Relaxed structures from a DFT study of one added water molecule (whole or as two hydroxyls) in amorphous InGaZnO4 of low density (4.75 g/cm³)

They can include metastable forms and reference structures, such as a clean host or a free molecule. Learned potentials proposed many of the starting structures, and made any amorphous part.

A periodic cell (24 Ga, 2 H, 24 In, 97 O and 24 Zn atoms), relaxed in r2SCAN:
171
Lattice="13.9776 0 0 0 13.9776 0 0 0 13.9776" pbc="T T T"
In 5.865 4.086 0.017
O 2.134 1.38 0.157
In 0.515 4.438 0.236
Zn 3.986 0.639 0.267
O 12.796 3.041 0.294
O 13.292 10.345 0.278
O 10.505 12.644 0.268
O 13.214 0.323 0.35
O 2.309 5.738 0.55
O 10.717 5.321 0.743
O 10.198 9.621 0.788
O 8.76 7.398 0.938
Ga 10.614 7.779 0.93
Ga 8.887 5.565 0.972
O 7.496 11.482 1.039
In 11.574 11.049 1.244
In 5.195 7.455 1.373
In 8.285 9.461 1.45
O 6.228 9.193 1.502
Ga 12.875 1.681 1.62
Zn 10.858 3.59 1.565
In 0.736 11.975 1.568
Ga 1.97 7.002 1.817
O 0.239 7.644 1.846
O 3.328 8.288 1.834
O 4.158 11.379 1.941
O 4.62 0.73 1.99
O 5.74 3.627 2.04
Ga 5.945 11.01 1.956
Zn 1.851 1.294 2.189
O 0.178 4.73 2.257
O 12.828 12.394 2.345
O 1.339 10.197 2.426
O 1.949 13.397 2.351
O 2.824 2.959 2.542
O 11.232 7.296 2.608
O 8.64 4.861 2.678
Ga 3.115 9.977 2.654
O 11.543 2.32 2.779
Ga 4.6 2.398 2.83
O 0.163 1.834 2.874
Zn 3.738 13.185 2.898
In 13.012 6.284 3.149
O 5.523 6.36 3.099
O 11.977 9.988 3.184
Ga 1.661 4.158 3.299
Zn 6.783 4.687 3.266
O 2.288 6.026 3.362
Zn 13.967 9.275 3.53
O 8.866 9.61 3.462
O 6.223 11.064 3.794
Ga 12.559 11.605 3.992
Ga 3.965 5.975 4.131
In 10.675 8.634 4.164
O 11.945 4.99 4.443
In 9.86 5.196 4.359
O 3.531 9.918 4.441
O 5.166 2.184 4.532
In 12.991 2.586 4.532
Ga 7.628 10.245 4.634
O 13.372 7.739 4.651
O 11.129 12.444 4.709
O 0.752 3.766 4.835
O 3.965 13.246 4.787
O 13.959 10.882 4.853
O 3.534 4.413 4.973
Zn 6.312 7.092 5.037
O 9.577 7.082 5.104
O 6.639 5.137 5.189
In 4.654 11.424 5.232
O 4.446 7.05 5.484
O 9.112 3.763 5.642
Zn 4.811 0.699 5.707
Zn 5.187 3.72 5.652
O 7.035 8.774 5.676
O 8.229 11.605 5.721
Zn 11.724 13.865 5.685
O 13.234 0.911 5.85
Zn 3.404 8.53 5.784
Zn 10.103 11.423 5.937
Zn 1.959 4.522 6.089
O 10.377 9.495 6.121
O 6.648 0.364 6.261
O 11.885 3.097 6.371
Zn 12.349 4.957 6.414
Zn 0.576 10.496 6.541
O 1.705 8.704 6.633
Zn 10.003 2.462 6.676
In 13.964 7.564 6.661
In 8.806 8.134 6.81
Ga 7.194 12.678 6.8
In 7.659 4.468 6.96
O 0.279 5.53 6.966
O 5.737 11.536 6.969
O 10.586 0.65 7.143
O 5.864 3.48 7.501
O 4.237 9.119 7.515
Zn 6.01 9.645 7.483
O 13.195 9.259 7.588
O 4.387 1.304 7.662
O 8.397 6.215 7.706
O 10.744 11.822 7.736
In 12.561 1.645 7.813
O 1.822 11.093 7.846
O 2.588 4.43 7.909
In 6.762 1.423 8.047
O 11.66 5.691 8.06
O 8.474 2.765 8.208
Zn 3.95 3.178 8.204
O 7.729 9.436 8.212
In 11.223 9.775 8.168
Ga 2.631 9.417 8.281
Ga 9.856 13.333 8.335
O 8.036 13.418 8.282
Ga 0.878 4.541 8.524
O 10.085 8.091 8.599
O 0.193 2.81 8.674
Ga 10.002 6.26 8.654
O 13.398 0.09 9.004
H 7.898 9.106 9.099
O 11.239 2.686 9.247
Ga 4.09 0.765 9.42
O 1.485 8.613 9.474
Zn 13.911 9.745 9.501
Ga 2.115 11.91 9.467
O 2.641 13.628 9.463
In 1.079 1.166 9.698
Ga 9.505 3.197 9.708
In 12.098 4.498 9.835
H 4.305 10.883 9.8
O 5.871 0.851 9.923
O 0.033 5.365 9.909
O 12.177 10.468 9.882
O 3.075 2.253 9.982
O 9.868 5.004 9.993
O 3.395 10.609 9.954
O 10.483 13.47 10.031
In 12.403 12.553 10.063
O 0.598 11.549 10.398
O 8.839 2.397 11.232
Zn 1.997 8.133 11.22
Zn 9.609 0.496 11.404
Zn 0.935 5.542 11.564
O 1.072 1.068 11.725
O 2.701 6.468 11.657
O 11.827 4.218 11.9
In 6.387 0.806 11.95
O 12.628 12.454 12.138
In 2.817 2.37 12.172
O 11.333 1.01 12.257
O 4.364 0.738 12.429
O 0.833 9.083 12.367
In 0.207 11.077 12.432
O 8.1 13.703 12.427
O 1.441 3.906 12.473
O 4.17 3.881 12.816
Ga 11.573 2.704 12.879
Ga 8.515 3.058 12.983
Ga 3.443 5.575 13.07
Zn 11.817 5.743 13.078
O 13.791 6.128 13.126
O 6.839 2.353 13.228
Ga 0.889 0.258 13.332
Ga 11.798 13.566 13.309
O 11.641 7.645 13.43
O 1.301 12.455 13.56
O 7.896 4.715 13.665
O 5.106 6.145 13.818
In 13.618 8.208 13.83
O 10.018 2.722 13.94
Zn 8.578 12.651 13.941

A periodic cell (24 Ga, 2 H, 24 In, 97 O and 24 Zn atoms), relaxed in HSE06:
171
Lattice="13.9776 0 0 0 13.9776 0 0 0 13.9776" pbc="T T T"
In 5.865 4.089 0.002
O 2.143 1.361 0.154
In 0.499 4.467 0.232
Zn 3.981 0.611 0.262
O 12.792 3.054 0.285
O 13.268 10.317 0.261
O 10.515 12.63 0.273
O 13.213 0.344 0.352
O 2.297 5.755 0.529
O 10.713 5.317 0.752
O 10.188 9.627 0.794
O 8.767 7.4 0.931
Ga 10.614 7.789 0.919
Ga 8.892 5.57 0.973
O 7.475 11.464 1.003
In 11.583 11.033 1.239
In 5.178 7.449 1.363
In 8.27 9.458 1.411
O 6.22 9.178 1.457
Ga 12.879 1.71 1.614
Zn 10.823 3.573 1.584
In 0.755 11.986 1.599
Ga 1.963 6.997 1.812
O 0.236 7.628 1.811
O 3.326 8.281 1.853
Ga 5.934 10.989 1.926
O 4.152 11.365 1.936
O 4.628 0.733 1.982
O 5.752 3.616 2.017
Zn 1.867 1.298 2.186
O 0.176 4.75 2.252
O 12.839 12.363 2.336
O 1.341 10.204 2.434
O 1.962 13.401 2.368
O 2.836 2.961 2.558
O 11.245 7.335 2.598
O 8.659 4.861 2.681
Ga 3.112 9.971 2.666
O 11.568 2.323 2.794
Ga 4.613 2.398 2.822
O 0.175 1.835 2.86
Zn 3.755 13.191 2.897
O 5.524 6.348 3.072
In 13.007 6.303 3.15
Zn 6.791 4.684 3.249
O 11.957 9.991 3.201
Ga 1.654 4.159 3.288
O 2.306 6.007 3.338
O 8.821 9.626 3.424
Zn 13.967 9.292 3.551
O 6.207 11.052 3.763
Ga 12.551 11.604 3.992
Ga 3.972 5.98 4.118
In 10.6 8.656 4.119
In 9.837 5.224 4.382
O 5.171 2.197 4.525
O 11.904 5.088 4.463
O 3.525 9.945 4.455
In 13.05 2.504 4.551
O 13.497 7.712 4.632
Ga 7.606 10.252 4.621
O 11.129 12.45 4.701
O 0.758 3.751 4.826
O 3.98 13.256 4.787
O 13.948 10.898 4.867
O 3.55 4.441 4.991
Zn 6.327 7.093 5.028
O 9.498 7.117 5.06
O 6.657 5.136 5.182
In 4.67 11.443 5.204
O 4.458 7.087 5.435
Zn 5.2 3.732 5.647
Zn 4.811 0.72 5.711
O 9.14 3.802 5.689
O 7.037 8.79 5.675
O 8.206 11.629 5.682
Zn 11.689 13.85 5.729
Zn 3.434 8.559 5.814
O 13.24 0.856 5.872
Zn 10.077 11.421 5.905
Zn 1.966 4.51 6.086
O 10.362 9.493 6.09
O 6.64 0.373 6.286
O 11.932 3.069 6.338
Zn 12.351 4.944 6.404
Zn 0.591 10.492 6.546
In 0.025 7.558 6.646
Zn 10.037 2.489 6.71
O 1.723 8.705 6.655
In 8.798 8.15 6.805
Ga 7.192 12.684 6.797
O 5.739 11.532 6.941
In 7.655 4.479 6.97
O 0.275 5.529 6.973
O 10.593 0.657 7.176
O 5.869 3.494 7.504
Zn 6.003 9.659 7.506
O 4.242 9.088 7.574
O 13.198 9.231 7.571
O 4.39 1.322 7.68
O 8.395 6.23 7.692
O 10.712 11.81 7.703
In 12.582 1.633 7.816
O 2.576 4.419 7.913
O 1.815 11.074 7.893
In 6.754 1.435 8.055
O 11.638 5.671 8.056
In 11.235 9.782 8.131
O 8.454 2.773 8.221
Zn 3.958 3.195 8.242
O 7.72 9.416 8.229
Ga 2.63 9.4 8.304
Ga 9.855 13.316 8.343
O 8.04 13.408 8.274
Ga 0.865 4.511 8.514
O 0.232 2.76 8.641
Ga 9.995 6.274 8.643
O 10.1 8.104 8.565
O 13.39 0.09 9.038
H 7.896 9.093 9.113
O 11.227 2.722 9.196
Ga 4.091 0.762 9.425
O 1.488 8.612 9.5
Zn 13.919 9.755 9.486
Ga 2.124 11.9 9.505
O 2.646 13.62 9.463
In 1.087 1.146 9.709
Ga 9.496 3.214 9.705
In 12.063 4.516 9.838
O 12.184 10.494 9.83
O 5.874 0.846 9.922
O 0.018 5.299 9.91
H 4.313 10.885 9.888
O 3.082 2.241 10.004
O 9.846 5.023 9.985
O 3.402 10.614 10.01
O 10.483 13.448 10.037
In 12.405 12.555 10.093
O 0.608 11.54 10.437
O 8.871 2.41 11.234
Zn 2.023 8.151 11.247
Zn 9.608 0.492 11.405
Zn 0.937 5.514 11.556
O 1.088 1.057 11.729
O 2.694 6.457 11.651
In 6.382 0.801 11.948
O 11.784 4.208 11.89
In 2.819 2.365 12.182
O 12.639 12.454 12.155
O 11.32 1.004 12.284
O 4.376 0.729 12.428
O 0.856 9.086 12.403
O 8.085 13.704 12.423
O 1.45 3.897 12.502
In 0.214 11.07 12.46
O 4.17 3.876 12.818
Ga 11.556 2.705 12.888
Ga 8.512 3.07 12.973
Ga 3.437 5.567 13.062
Zn 11.794 5.736 13.076
O 13.77 6.119 13.101
O 6.834 2.375 13.181
Ga 0.884 0.256 13.337
Ga 11.804 13.563 13.324
O 11.636 7.645 13.423
O 1.282 12.453 13.591
O 7.893 4.717 13.674
O 5.095 6.142 13.817
In 13.61 8.196 13.815
O 10.002 2.724 13.946
Zn 8.585 12.646 13.933

A periodic cell (24 Ga, 24 In, 96 O and 24 Zn atoms), relaxed in r2SCAN:
168
Lattice="13.9776 0 0 0 13.9776 0 0 0 13.9776" pbc="T T T"
Zn 8.591 12.664 0.024
O 2.136 1.487 0.138
In 0.531 4.537 0.086
Zn 3.996 0.735 0.241
O 12.832 3.107 0.213
O 13.326 10.425 0.277
O 10.536 12.681 0.274
O 13.242 0.384 0.362
O 2.323 5.813 0.47
O 10.725 5.379 0.703
Ga 8.896 5.604 0.948
O 8.784 7.436 0.946
Ga 10.639 7.821 0.921
O 10.21 9.668 0.888
O 7.541 11.507 1.175
In 5.184 7.49 1.298
In 11.608 11.102 1.26
Zn 10.868 3.645 1.52
O 6.248 9.201 1.544
In 0.747 11.994 1.537
Ga 12.939 1.799 1.581
In 8.307 9.456 1.555
Ga 1.973 7.039 1.767
O 0.249 7.697 1.821
O 3.34 8.324 1.886
O 4.601 0.755 1.98
O 5.89 3.484 1.976
Ga 5.968 10.999 2.037
O 4.186 11.385 2.046
O 0.156 4.8 2.13
Zn 1.894 1.355 2.174
O 1.925 13.454 2.33
O 1.337 10.23 2.439
O 12.865 12.437 2.376
O 2.885 3.026 2.578
O 8.675 4.857 2.649
O 11.276 7.308 2.578
O 11.586 2.397 2.739
Ga 3.102 9.995 2.746
O 0.235 2.04 2.825
Ga 4.65 2.42 2.813
O 5.45 6.089 2.78
Zn 3.71 13.216 2.868
In 13.047 6.317 3.129
Ga 1.585 4.171 3.176
Zn 6.8 4.694 3.205
O 12.017 10.038 3.197
O 2.277 6.015 3.293
Zn 0.014 9.301 3.572
O 8.836 9.474 3.602
Ga 4.003 6.104 3.946
O 6.213 10.967 3.903
Ga 12.625 11.64 4.02
In 10.826 8.615 4.171
In 9.921 5.093 4.305
O 12.013 4.947 4.426
In 12.998 2.722 4.518
O 5.081 2.313 4.573
O 3.314 10.117 4.574
O 4.606 7.635 4.742
O 13.275 7.767 4.682
Ga 7.649 10.223 4.746
O 11.167 12.459 4.731
O 0.804 3.866 4.794
O 3.988 13.357 4.754
O 0.001 10.88 4.92
O 9.762 6.993 5.059
O 6.686 5.231 5.181
In 4.604 11.533 5.224
O 3.674 4.906 5.263
Zn 6.314 7.092 5.255
O 9.11 3.708 5.603
Zn 11.738 13.938 5.632
Zn 4.805 0.791 5.722
Zn 5.152 3.838 5.692
O 13.223 1.012 5.779
Zn 3.339 8.52 5.756
O 8.27 11.569 5.817
O 7.105 8.793 6.004
Zn 10.171 11.425 5.95
Zn 1.957 4.683 6.061
O 10.412 9.48 6.118
O 6.624 0.329 6.264
O 11.877 3.155 6.421
Zn 12.304 5.013 6.469
O 1.681 8.605 6.598
Zn 0.713 10.477 6.57
Zn 10.027 2.464 6.711
In 8.971 7.994 6.672
In 13.909 7.558 6.755
Ga 7.201 12.671 6.824
In 7.675 4.41 6.936
O 0.235 5.505 6.994
O 5.75 11.468 6.972
O 10.622 0.647 7.152
Zn 5.732 9.598 7.284
O 5.881 3.434 7.482
O 4.201 8.669 7.592
O 13.16 9.3 7.575
O 4.389 1.23 7.694
O 8.368 6.199 7.656
In 12.598 1.662 7.811
O 2.041 10.962 7.839
O 10.702 11.795 7.783
O 2.582 4.384 7.895
In 6.751 1.411 8.06
O 11.591 5.854 8.086
O 8.493 2.748 8.206
Zn 3.863 3.062 8.201
In 11.212 9.769 8.207
O 8.047 13.425 8.287
Ga 2.611 9.198 8.398
Ga 9.873 13.35 8.352
Ga 0.879 4.438 8.522
O 0.289 2.681 8.639
O 9.861 8.188 8.593
Ga 9.902 6.321 8.718
O 13.38 0.04 8.959
O 11.254 2.758 9.227
O 1.26 8.32 9.363
Ga 4.109 0.625 9.459
Zn 13.873 9.637 9.565
Ga 2.256 11.625 9.575
O 2.725 13.409 9.581
In 1.117 0.984 9.687
Ga 9.51 3.202 9.715
In 12.062 4.585 9.837
O 5.894 0.802 9.93
O 3.07 2.128 9.946
O 0.029 5.289 9.883
O 12.139 10.412 9.941
O 9.804 5.03 10.002
In 12.406 12.507 10.049
O 10.492 13.48 10.049
O 3.161 10.085 10.105
O 0.566 11.516 10.327
Zn 2.274 8.551 11.11
O 8.855 2.404 11.233
Zn 9.612 0.492 11.437
Zn 1.001 5.821 11.436
O 2.711 6.732 11.639
O 1.053 1.135 11.716
O 11.76 4.291 11.885
In 6.393 0.821 11.964
In 2.801 2.456 12.111
O 12.66 12.52 12.127
O 11.333 1.05 12.262
O 1.516 4.091 12.328
O 0.849 9.161 12.306
O 4.36 0.801 12.409
In 0.237 11.14 12.402
O 8.106 13.721 12.486
O 4.174 3.96 12.746
Ga 11.559 2.759 12.848
Ga 3.441 5.678 12.948
Ga 8.502 3.101 12.975
Zn 11.818 5.83 13.044
O 13.784 6.228 13.02
O 6.819 2.418 13.176
Ga 0.912 0.322 13.329
Ga 11.828 13.617 13.313
O 11.656 7.735 13.416
O 1.331 12.519 13.542
O 7.89 4.762 13.655
O 5.115 6.219 13.708
In 13.659 8.28 13.776
O 10.014 2.771 13.925
In 5.838 4.155 13.974

A periodic cell (24 Ga, 2 H, 24 In, 97 O and 24 Zn atoms), relaxed in r2SCAN:
171
Lattice="13.9776 0 0 0 13.9776 0 0 0 13.9776" pbc="T T T"
O 2.16 1.38 0.138
O 12.837 3.033 0.249
In 0.603 4.386 0.186
O 13.312 10.252 0.178
O 10.545 12.649 0.224
O 13.258 0.338 0.287
Zn 3.988 0.598 0.276
O 2.385 5.699 0.489
O 10.757 5.282 0.673
O 10.243 9.618 0.677
Ga 10.675 7.783 0.805
Ga 8.94 5.558 0.923
O 8.827 7.388 0.876
In 11.643 11.031 1.122
O 7.58 11.487 1.089
In 5.276 7.45 1.34
In 8.37 9.45 1.441
Zn 10.916 3.561 1.479
O 6.317 9.18 1.467
Ga 12.918 1.67 1.581
In 0.839 12.053 1.582
Ga 2.056 6.994 1.729
O 3.394 8.29 1.682
O 0.322 7.628 1.776
O 4.261 11.392 1.849
O 4.702 0.713 1.97
O 5.79 3.635 2.024
Ga 6.027 10.98 1.999
Zn 1.9 1.303 2.192
O 0.278 4.697 2.206
O 12.881 12.405 2.236
O 1.408 10.2 2.252
O 2.085 13.419 2.387
O 2.895 2.955 2.498
O 11.357 7.294 2.456
Ga 3.186 9.988 2.498
O 8.669 4.865 2.63
O 11.575 2.318 2.728
Ga 4.666 2.378 2.802
O 0.185 1.78 2.855
Zn 3.879 13.144 2.931
In 13.091 6.25 3.056
O 5.556 6.401 3.106
O 12.052 9.996 3.058
Zn 6.816 4.724 3.244
Ga 1.773 4.181 3.27
O 2.36 6.062 3.311
Zn 0.061 9.26 3.352
O 8.989 9.572 3.439
O 6.255 10.915 3.847
Ga 12.613 11.606 3.877
Ga 4.013 6.007 4.135
In 10.854 8.586 4.061
In 9.973 5.048 4.257
O 3.564 9.882 4.266
O 12.068 4.901 4.362
O 5.185 2.152 4.518
In 13.026 2.643 4.481
O 13.379 7.75 4.541
Ga 7.723 10.166 4.624
O 0.072 10.884 4.682
O 11.218 12.444 4.66
O 0.833 3.752 4.779
O 4.19 13.106 4.787
O 3.57 4.417 4.914
O 9.912 6.945 5.016
Zn 6.317 7.098 5.107
O 6.643 5.13 5.168
In 4.687 11.222 5.38
O 9.124 3.688 5.55
O 4.453 7.046 5.546
Zn 5.018 0.594 5.645
Zn 5.202 3.688 5.626
Zn 3.409 8.559 5.638
O 7.278 8.654 5.644
Zn 11.799 13.868 5.638
O 8.29 11.579 5.681
O 13.262 0.97 5.817
Zn 10.177 11.382 5.836
O 10.477 9.459 6.014
Zn 2.006 4.469 6.062
O 6.94 0.56 6.189
O 11.874 3.124 6.354
Zn 12.339 4.978 6.406
Zn 0.5 10.484 6.409
In 0.041 7.546 6.548
O 1.734 8.729 6.529
Zn 10.009 2.411 6.628
In 9.002 7.979 6.579
Ga 7.35 12.815 6.652
In 7.703 4.434 6.882
O 0.287 5.517 6.917
O 5.76 11.993 6.995
O 10.626 0.616 7.112
O 4.197 9.783 7.073
O 5.886 3.526 7.49
O 13.196 9.199 7.468
O 4.53 1.286 7.618
O 8.457 6.184 7.599
O 10.754 11.765 7.655
In 12.588 1.673 7.782
O 2.624 4.42 7.872
O 1.474 11.094 7.911
In 6.77 1.488 8.039
O 11.658 5.775 8.045
Ga 2.653 9.58 8.115
In 11.277 9.755 8.116
O 8.514 2.777 8.178
Zn 4.003 3.181 8.207
O 8.105 13.289 8.302
Ga 9.945 13.285 8.307
Ga 0.911 4.555 8.481
O 9.953 8.169 8.495
Zn 5.145 10.973 8.472
O 0.24 2.819 8.627
Ga 9.984 6.306 8.654
O 13.421 0.124 8.982
O 11.273 2.725 9.209
H 7.376 12.112 9.194
O 1.622 8.639 9.345
Zn 0.094 9.85 9.319
O 2.666 13.658 9.316
Ga 4.151 0.735 9.358
Ga 2.188 11.92 9.443
O 3.589 10.732 9.539
In 1.131 1.176 9.64
O 6.855 11.322 9.551
Ga 9.541 3.218 9.681
In 12.124 4.543 9.79
O 12.316 10.494 9.758
O 5.929 0.801 9.904
O 3.168 2.248 9.927
O 0.072 5.38 9.869
O 9.878 5.036 9.975
O 10.546 13.411 10.01
In 12.515 12.559 10.071
H 6.896 11.352 10.511
O 0.715 11.612 10.465
Zn 2.059 8.117 11.088
O 8.883 2.378 11.186
Zn 9.652 0.469 11.358
Zn 0.999 5.515 11.524
O 2.754 6.451 11.6
O 1.176 1.026 11.664
O 11.861 4.191 11.839
In 6.416 0.782 11.945
In 2.891 2.351 12.133
O 12.681 12.407 12.141
O 11.393 0.984 12.181
O 0.948 9.039 12.316
O 4.401 0.72 12.432
O 1.47 3.849 12.395
In 0.301 11.037 12.433
O 8.126 13.633 12.361
Ga 11.631 2.675 12.816
O 4.234 3.879 12.765
Ga 8.566 3.04 12.94
Ga 3.53 5.588 13.013
Zn 11.874 5.702 13.027
O 13.849 6.074 13.091
O 6.896 2.326 13.207
Ga 0.935 0.257 13.282
O 11.695 7.608 13.307
Ga 11.846 13.557 13.265
O 7.947 4.691 13.625
O 1.353 12.462 13.563
In 13.684 8.158 13.737
O 5.185 6.131 13.79
O 10.073 2.67 13.876
Zn 8.617 12.638 13.929
In 5.917 4.063 13.971

A periodic cell (24 Ga, 2 H, 24 In, 97 O and 24 Zn atoms), relaxed in HSE06:
171
Lattice="13.9776 0 0 0 13.9776 0 0 0 13.9776" pbc="T T T"
O 2.179 1.347 0.144
O 13.271 10.214 0.131
O 12.825 3.05 0.238
In 0.577 4.424 0.176
O 10.562 12.628 0.215
O 13.261 0.361 0.295
Zn 4.002 0.572 0.275
O 2.364 5.724 0.461
O 10.749 5.28 0.681
O 10.231 9.616 0.691
Ga 10.671 7.786 0.8
Ga 8.94 5.56 0.924
O 8.828 7.387 0.875
In 11.653 11.01 1.11
O 7.558 11.475 1.063
In 5.253 7.451 1.327
O 6.302 9.171 1.421
In 8.347 9.447 1.402
Zn 10.885 3.545 1.487
Ga 12.928 1.704 1.575
In 0.861 12.076 1.63
Ga 2.041 6.993 1.723
O 0.311 7.615 1.736
O 3.387 8.286 1.714
O 4.251 11.385 1.846
O 4.71 0.713 1.974
O 5.802 3.625 2.005
Ga 6.013 10.963 1.979
Zn 1.916 1.306 2.198
O 0.269 4.719 2.192
O 12.89 12.369 2.222
O 1.398 10.208 2.255
O 2.091 13.426 2.445
O 2.911 2.954 2.524
O 11.359 7.319 2.455
Ga 3.173 9.991 2.511
O 8.688 4.861 2.634
O 11.595 2.322 2.738
O 0.199 1.812 2.84
Ga 4.684 2.377 2.803
Zn 3.898 13.147 2.946
In 13.083 6.267 3.058
O 5.554 6.387 3.072
O 12.028 9.996 3.068
Ga 1.753 4.174 3.249
Zn 6.823 4.728 3.227
O 2.372 6.035 3.28
Zn 0.052 9.274 3.371
O 8.933 9.585 3.402
O 6.222 10.892 3.829
Ga 12.592 11.607 3.873
In 10.763 8.616 4.011
Ga 4.018 6.001 4.106
In 9.96 5.076 4.275
O 3.53 9.929 4.285
O 12.039 4.949 4.366
O 5.225 2.166 4.517
In 13.05 2.605 4.494
O 13.494 7.72 4.526
Ga 7.698 10.181 4.614
O 11.202 12.455 4.638
O 0.045 10.899 4.694
O 0.825 3.757 4.768
O 4.223 13.116 4.802
O 3.583 4.435 4.928
O 9.848 6.981 4.981
Zn 6.316 7.109 5.105
O 6.659 5.143 5.16
In 4.686 11.233 5.388
O 4.448 7.072 5.488
Zn 5.045 0.612 5.649
Zn 5.214 3.711 5.621
O 9.153 3.74 5.607
Zn 3.411 8.581 5.641
O 7.282 8.67 5.641
O 8.267 11.608 5.644
Zn 11.745 13.865 5.665
O 13.245 0.937 5.816
Zn 10.151 11.39 5.813
Zn 2.008 4.475 6.048
O 10.463 9.466 5.981
O 6.939 0.553 6.29
O 11.91 3.107 6.339
Zn 12.335 4.974 6.401
Zn 0.513 10.487 6.413
In 0.074 7.548 6.535
In 8.999 8.006 6.576
O 1.745 8.735 6.551
Zn 10.034 2.448 6.687
Ga 7.349 12.794 6.707
In 7.701 4.478 6.891
O 0.269 5.526 6.921
O 5.76 11.964 7.002
O 10.62 0.621 7.148
O 4.202 9.772 7.086
O 5.879 3.581 7.499
O 13.203 9.179 7.455
O 4.509 1.341 7.638
O 8.443 6.225 7.605
O 10.808 11.764 7.608
In 12.609 1.659 7.776
O 2.598 4.437 7.87
O 1.481 11.093 7.932
O 11.625 5.768 8.042
In 6.711 1.586 8.052
Ga 2.664 9.582 8.131
In 11.301 9.767 8.088
O 8.479 2.813 8.199
Zn 3.978 3.22 8.248
O 8.154 13.121 8.338
Ga 9.974 13.242 8.319
Ga 0.883 4.534 8.464
O 9.968 8.197 8.473
Zn 5.188 10.909 8.481
O 0.272 2.777 8.596
Ga 9.971 6.336 8.655
O 13.42 0.127 9.01
O 11.249 2.765 9.154
H 7.464 11.957 9.175
Zn 0.113 9.857 9.312
O 2.672 13.661 9.33
Ga 4.144 0.753 9.366
O 1.643 8.645 9.362
O 3.61 10.737 9.544
O 6.924 11.171 9.53
Ga 2.208 11.917 9.461
In 1.132 1.164 9.659
Ga 9.527 3.245 9.686
O 12.332 10.51 9.73
In 12.084 4.562 9.788
O 5.928 0.831 9.898
O 0.046 5.323 9.866
O 3.164 2.252 9.955
O 9.852 5.065 9.975
O 10.573 13.388 10.019
In 12.537 12.554 10.093
H 6.967 11.187 10.487
O 0.745 11.599 10.494
Zn 2.089 8.13 11.108
O 8.908 2.389 11.188
Zn 9.659 0.458 11.354
Zn 1.001 5.484 11.507
O 2.75 6.432 11.582
O 1.191 1.019 11.678
O 11.814 4.181 11.825
In 6.417 0.778 11.937
O 11.379 0.98 12.211
In 2.891 2.344 12.155
O 12.729 12.432 12.152
O 0.978 9.04 12.346
O 4.418 0.714 12.433
O 1.476 3.84 12.426
O 8.118 13.643 12.363
In 0.325 11.032 12.459
Ga 11.61 2.677 12.823
O 4.229 3.874 12.773
Ga 8.557 3.05 12.932
Ga 3.521 5.58 13.002
Zn 11.843 5.696 13.018
O 13.822 6.068 13.051
O 6.885 2.346 13.164
Ga 0.935 0.248 13.292
O 11.683 7.603 13.303
Ga 11.862 13.555 13.277
O 7.938 4.692 13.634
O 1.343 12.457 13.606
In 13.674 8.144 13.711
O 5.168 6.131 13.786
O 10.052 2.675 13.879
Zn 8.625 12.636 13.926
In 5.912 4.067 13.961
